Relaxed structures: F-43m CdTe(111)A on P63/mmc MoTe2(0001)

4 cells of CdTe(111)A on 7 of MoTe2(0001), with [1-10] along [5-4-10]; the film is strained by +1.6% and +1.6% in the plane and −1.3% along its normal. The learned potential PET-MAD placed the film on the substrate, for up to three pairs of terminations. DFT then relaxed up to 6 Å on each side of the interface, with the rest of the substrate held and the rest of the film rigid, and the same atoms of each slab alone.

The interface (24 Cd, 28 Mo and 80 Te atoms), relaxed in r2SCAN+rVV10:
132
Lattice="-1.7729 9.2123 0 -7.0916 -6.1415 0 0 0 64" pbc="T T F"
Te -7.097 -2.047 7.372
Te -3.551 -2.047 7.372
Te -5.324 1.024 7.372
Te -1.778 1.024 7.372
Te -7.097 4.094 7.372
Te -3.551 4.094 7.372
Te -1.778 7.165 7.372
Mo -7.099 -4.094 9.162
Mo -5.326 -1.023 9.162
Mo -1.78 -1.023 9.162
Mo -7.099 2.048 9.162
Mo -3.553 2.048 9.162
Mo -5.326 5.119 9.162
Mo -1.78 5.119 9.162
Te -7.098 -2.047 10.956
Te -3.552 -2.047 10.956
Te -5.325 1.023 10.956
Te -1.779 1.023 10.956
Te -7.098 4.094 10.956
Te -3.552 4.094 10.956
Te -1.779 7.165 10.956
Te -7.092 -4.094 14.434
Te -5.319 -1.024 14.434
Te -1.773 -1.024 14.434
Te -7.092 2.047 14.434
Te -3.546 2.047 14.434
Te -5.319 5.118 14.434
Te -1.773 5.118 14.434
Mo -7.092 -2.047 16.229
Mo -3.546 -2.047 16.229
Mo -5.319 1.024 16.229
Mo -1.773 1.024 16.229
Mo -7.092 4.094 16.229
Mo -3.546 4.094 16.229
Mo -1.773 7.165 16.229
Te -7.092 -4.094 18.024
Te -5.319 -1.024 18.024
Te -1.773 -1.024 18.024
Te -7.092 2.047 18.024
Te -3.546 2.047 18.024
Te -5.319 5.118 18.024
Te -1.773 5.118 18.024
Te -7.092 -2.047 21.553
Te -3.546 -2.047 21.553
Te -5.319 1.024 21.553
Te -1.773 1.024 21.553
Te -7.092 4.094 21.553
Te -3.546 4.094 21.553
Te -1.773 7.165 21.553
Mo -7.092 -4.094 23.349
Mo -5.319 -1.024 23.349
Mo -1.773 -1.024 23.349
Mo -7.092 2.047 23.349
Mo -3.546 2.047 23.349
Mo -5.319 5.118 23.349
Mo -1.773 5.118 23.349
Te -7.092 -2.047 25.144
Te -3.546 -2.047 25.144
Te -5.319 1.024 25.144
Te -1.773 1.024 25.144
Te -7.092 4.094 25.144
Te -3.546 4.094 25.144
Te -1.773 7.165 25.144
Te -7.115 -4.108 28.629
Te -5.341 -1.047 28.632
Te -1.799 -1.047 28.625
Te -7.121 2.029 28.626
Te -3.571 2.027 28.615
Te -5.354 5.102 28.629
Te -1.796 5.105 28.625
Mo -7.124 -2.059 30.429
Mo -3.564 -2.066 30.431
Mo -5.345 1.005 30.412
Mo -1.796 1.003 30.411
Mo -7.124 4.067 30.427
Mo -3.575 4.078 30.405
Mo -1.801 7.149 30.424
Te -7.129 -4.104 32.218
Te -5.334 -1.037 32.219
Te -1.79 -1.032 32.222
Te -7.111 2.014 32.22
Te -3.567 2.031 32.181
Te -5.347 5.08 32.213
Te -1.819 5.103 32.211
Cd -4.728 -0.852 35.583
Cd -0.922 2.443 35.61
Cd -5.662 4.118 35.614
Te -7.477 -0.994 35.819
Te -8.27 3.208 35.807
Te -4.404 6.571 35.821
Te -3.778 1.899 35.893
Cd -7.337 -1.182 38.644
Cd -8.225 3.411 38.638
Cd -4.662 6.502 38.643
Cd -3.795 1.889 38.733
Te -5.558 -3.235 39.534
Te -2.014 -0.157 39.566
Te -6.459 1.373 39.567
Te -2.902 4.454 39.565
Cd -5.577 -3.236 42.387
Cd -2.031 -0.165 42.387
Cd -6.464 1.37 42.387
Cd -2.918 4.441 42.387
Te -4.69 -0.677 43.273
Te -1.145 2.394 43.273
Te -5.577 3.929 43.273
Te -2.031 7 43.273
Cd -4.691 -0.677 46.107
Cd -1.145 2.394 46.107
Cd -5.577 3.929 46.107
Cd -2.032 7 46.107
Te -7.35 -1.189 46.993
Te -3.804 1.882 46.993
Te -8.236 3.417 46.993
Te -4.69 6.488 46.993
Cd -7.35 -1.189 49.826
Cd -3.804 1.882 49.826
Cd -8.237 3.417 49.826
Cd -4.691 6.488 49.826
Te -5.577 -3.236 50.712
Te -2.031 -0.165 50.712
Te -6.463 1.37 50.712
Te -2.918 4.441 50.712
Cd -5.586 -3.247 53.58
Cd -2.228 0.037 53.568
Cd -6.205 1.414 53.566
Cd -3.014 4.172 53.569
Te -2.041 6.995 53.905
Te -4.716 -0.72 54.603
Te -1.119 2.389 54.603
Te -5.609 3.947 54.602
Cd -1.974 7.054 56.628

The strained slab of F-43m CdTe(111)A alone (24 Cd and 24 Te atoms), relaxed in r2SCAN+rVV10:
48
Lattice="-1.7729 9.2123 0 -7.0916 -6.1415 0 0 0 34.56" pbc="T T F"
Te -7.493 -1.001 6.866
Cd -4.746 -0.845 6.877
Te -3.797 1.899 6.896
Cd -0.929 2.438 6.876
Te -8.317 3.18 6.864
Cd -5.717 4.097 6.876
Te -4.456 6.545 6.865
Cd -7.354 -1.171 9.698
Cd -8.238 3.4 9.695
Cd -4.666 6.497 9.697
Cd -3.797 1.889 9.757
Te -5.572 -3.239 10.602
Te -2.028 -0.163 10.633
Te -6.457 1.371 10.633
Te -2.911 4.444 10.633
Cd -5.577 -3.236 13.453
Cd -2.031 -0.165 13.453
Cd -6.464 1.37 13.453
Cd -2.918 4.441 13.453
Te -4.69 -0.677 14.339
Te -1.145 2.394 14.339
Te -5.577 3.929 14.339
Te -2.031 7 14.339
Cd -4.691 -0.677 17.172
Cd -1.145 2.394 17.172
Cd -5.577 3.929 17.172
Cd -2.032 7 17.172
Te -7.35 -1.189 18.058
Te -3.804 1.882 18.058
Te -8.236 3.417 18.058
Te -4.69 6.488 18.058
Cd -7.35 -1.189 20.892
Cd -3.804 1.882 20.892
Cd -8.237 3.417 20.892
Cd -4.691 6.488 20.892
Te -5.577 -3.236 21.777
Te -2.031 -0.165 21.777
Te -6.463 1.37 21.777
Te -2.918 4.441 21.777
Cd -5.586 -3.247 24.646
Cd -2.228 0.037 24.633
Cd -6.205 1.414 24.632
Cd -3.014 4.172 24.635
Te -2.041 6.995 24.971
Te -4.716 -0.72 25.669
Te -1.119 2.389 25.669
Te -5.609 3.947 25.668
Cd -1.974 7.054 27.693

The interface (24 Cd, 28 Mo and 80 Te atoms), relaxed in r2SCAN+rVV10:
132
Lattice="-1.7729 9.2123 0 -7.0916 -6.1415 0 0 0 64" pbc="T T F"
Te -7.097 -2.047 7.352
Te -3.551 -2.047 7.352
Te -5.324 1.024 7.352
Te -1.778 1.024 7.352
Te -7.097 4.094 7.352
Te -3.551 4.094 7.352
Te -1.778 7.165 7.352
Mo -7.099 -4.094 9.142
Mo -5.326 -1.023 9.142
Mo -1.78 -1.023 9.142
Mo -7.099 2.048 9.142
Mo -3.553 2.048 9.142
Mo -5.326 5.119 9.142
Mo -1.78 5.119 9.142
Te -7.098 -2.047 10.936
Te -3.552 -2.047 10.936
Te -5.325 1.023 10.936
Te -1.779 1.023 10.936
Te -7.098 4.094 10.936
Te -3.552 4.094 10.936
Te -1.779 7.165 10.936
Te -7.092 -4.094 14.414
Te -5.319 -1.024 14.414
Te -1.773 -1.024 14.414
Te -7.092 2.047 14.414
Te -3.546 2.047 14.414
Te -5.319 5.118 14.414
Te -1.773 5.118 14.414
Mo -7.092 -2.047 16.209
Mo -3.546 -2.047 16.209
Mo -5.319 1.024 16.209
Mo -1.773 1.024 16.209
Mo -7.092 4.094 16.209
Mo -3.546 4.094 16.209
Mo -1.773 7.165 16.209
Te -7.092 -4.094 18.004
Te -5.319 -1.024 18.004
Te -1.773 -1.024 18.004
Te -7.092 2.047 18.004
Te -3.546 2.047 18.004
Te -5.319 5.118 18.004
Te -1.773 5.118 18.004
Te -7.092 -2.047 21.533
Te -3.546 -2.047 21.533
Te -5.319 1.024 21.533
Te -1.773 1.024 21.533
Te -7.092 4.094 21.533
Te -3.546 4.094 21.533
Te -1.773 7.165 21.533
Mo -7.092 -4.094 23.329
Mo -5.319 -1.024 23.329
Mo -1.773 -1.024 23.329
Mo -7.092 2.047 23.329
Mo -3.546 2.047 23.329
Mo -5.319 5.118 23.329
Mo -1.773 5.118 23.329
Te -7.092 -2.047 25.124
Te -3.546 -2.047 25.124
Te -5.319 1.024 25.124
Te -1.773 1.024 25.124
Te -7.092 4.094 25.124
Te -3.546 4.094 25.124
Te -1.773 7.165 25.124
Te -7.073 -4.086 28.604
Te -5.287 -1.025 28.608
Te -1.726 -1.018 28.603
Te -7.06 2.046 28.609
Te -3.516 2.031 28.604
Te -5.287 5.115 28.581
Te -1.742 5.117 28.61
Mo -3.494 -2.059 30.379
Mo -7.062 -2.05 30.407
Mo -5.286 1.021 30.407
Mo -1.742 1.021 30.41
Mo -7.063 4.113 30.38
Mo -3.532 4.08 30.382
Mo -1.743 7.164 30.408
Te -7.055 -4.093 32.199
Te -5.255 -1.043 32.17
Te -1.742 -1.03 32.2
Te -3.518 2.049 32.2
Te -7.06 2.081 32.172
Te -5.286 5.117 32.184
Te -1.77 5.1 32.175
Te -7.019 0.003 35.153
Cd -5.415 -1.867 36.756
Cd -6.193 2.319 36.758
Cd -2.345 5.697 36.754
Te -5.242 5.115 37.35
Cd -1.689 1.034 37.842
Te -4.343 0.498 38.001
Te -0.82 3.595 38.013
Te -1.688 8.201 38.004
Cd -5.227 5.12 40.375
Cd -4.333 0.515 40.804
Cd -0.797 3.575 40.813
Cd -1.687 8.196 40.807
Te -6.115 -4.607 41.584
Te -2.569 -1.536 41.584
Te -7.001 -0.001 41.584
Te -3.455 3.07 41.584
Cd -6.115 -4.607 44.417
Cd -2.57 -1.537 44.417
Cd -7.002 -0.001 44.417
Cd -3.456 3.07 44.417
Te -5.228 -2.048 45.303
Te -1.683 1.023 45.303
Te -6.115 2.558 45.303
Te -2.569 5.629 45.303
Cd -5.229 -2.048 48.136
Cd -1.683 1.022 48.136
Cd -6.115 2.558 48.136
Cd -2.57 5.628 48.136
Te -4.342 0.511 49.022
Te -0.796 3.582 49.022
Te -5.228 5.117 49.022
Te -1.683 8.188 49.022
Cd -4.342 0.511 51.855
Cd -0.797 3.581 51.855
Cd -5.229 5.117 51.855
Cd -1.683 8.188 51.855
Te -2.57 -1.537 52.675
Te -6.11 -4.614 52.756
Te -6.999 0.008 52.757
Te -3.467 3.067 52.753
Cd -6.512 -4.147 55.51
Cd -2.563 -1.54 55.502
Cd -7.19 -0.578 55.508
Cd -2.856 3.178 55.507
Te -5.154 -2.038 56.676
Te -1.701 0.951 56.68
Te -2.607 5.678 56.67

The strained slab of F-43m CdTe(111)A alone (24 Cd and 24 Te atoms), relaxed in r2SCAN+rVV10:
48
Lattice="-1.7729 9.2123 0 -7.0916 -6.1415 0 0 0 35.84" pbc="T T F"
Te -6.986 -0.007 7.083
Cd -5.412 -1.823 8.79
Cd -6.198 2.262 8.788
Cd -2.257 5.68 8.788
Te -5.217 5.104 9.397
Cd -1.662 1.022 9.924
Te -4.322 0.502 10.063
Te -0.78 3.582 10.071
Te -1.669 8.179 10.063
Cd -5.216 5.116 12.394
Cd -4.323 0.51 12.868
Cd -0.788 3.57 12.875
Cd -1.677 8.191 12.869
Te -6.105 -4.612 13.633
Te -2.559 -1.542 13.633
Te -6.991 -0.006 13.633
Te -3.445 3.065 13.633
Cd -6.105 -4.613 16.467
Cd -2.559 -1.542 16.467
Cd -6.992 -0.006 16.467
Cd -3.446 3.064 16.467
Te -5.218 -2.053 17.353
Te -1.672 1.017 17.353
Te -6.105 2.553 17.353
Te -2.559 5.623 17.353
Cd -5.219 -2.054 20.186
Cd -1.673 1.017 20.186
Cd -6.105 2.553 20.186
Cd -2.559 5.623 20.186
Te -4.332 0.506 21.072
Te -0.786 3.576 21.072
Te -5.218 5.112 21.072
Te -1.672 8.182 21.072
Cd -4.332 0.505 23.905
Cd -0.786 3.576 23.905
Cd -5.219 5.112 23.905
Cd -1.673 8.182 23.905
Te -2.559 -1.542 24.725
Te -6.1 -4.62 24.805
Te -6.989 0.002 24.806
Te -3.457 3.062 24.803
Cd -6.502 -4.153 27.559
Cd -2.553 -1.545 27.552
Cd -7.18 -0.583 27.558
Cd -2.846 3.173 27.557
Te -5.143 -2.044 28.725
Te -1.69 0.946 28.73
Te -2.597 5.673 28.72
